Relaxed crystal structures

Pd3Au2 (P21/m), relaxed in r2SCAN:
{"group": "P2_1/m", "cell": {"a": 4.857, "b": 4.691, "c": 7.432, "beta": 108.86}, "sites": [["Pd", "2e", 0.0662, 0.25, 0.2987], ["Pd", "2e", 0.2678, 0.25, 0.7013], ["Pd", "2e", 0.8723, 0.25, 0.9023], ["Au", "2e", 0.4666, 0.25, 0.1014], ["Au", "2e", 0.674, 0.25, 0.5048]]}

Pd3Au2 (C2/m), relaxed in r2SCAN:
{"group": "C2/m", "cell": {"a": 8.953, "b": 3.989, "c": 6.325, "beta": 135.04}, "sites": [["Pd", "2a", 0, 0, 0], ["Pd", "4i", 0.3986, 0, 0.1973], ["Au", "4i", 0.799, 0, 0.3964]]}

PdAu2Ga3 (P21/m), relaxed in r2SCAN:
{"group": "P2_1/m", "cell": {"a": 5.973, "b": 3.516, "c": 19.464, "beta": 89.79}, "sites": [["Pd", "2e", 0.0097, 0.25, 0.0606], ["Pd", "2e", 0.5054, 0.25, 0.1012], ["Au", "2e", 0.0071, 0.25, 0.3955], ["Au", "2e", 0.0018, 0.25, 0.7345], ["Au", "2e", 0.5069, 0.25, 0.4348], ["Au", "2e", 0.5048, 0.25, 0.7752], ["Ga", "2e", 0.1735, 0.25, 0.18], ["Ga", "2e", 0.1802, 0.25, 0.5232], ["Ga", "2e", 0.19, 0.25, 0.8696], ["Ga", "2e", 0.6837, 0.25, 0.3051], ["Ga", "2e", 0.677, 0.25, 0.6477], ["Ga", "2e", 0.6823, 0.25, 0.977]]}

PdGa (Pnma), no spin, relaxed in r2SCAN:
{"group": "Pnma", "cell": {"a": 5.881, "b": 3.213, "c": 6.628}, "sites": [["Pd", "4c", 0.0097, 0.25, 0.1931], ["Ga", "4c", 0.1847, 0.25, 0.557]]}
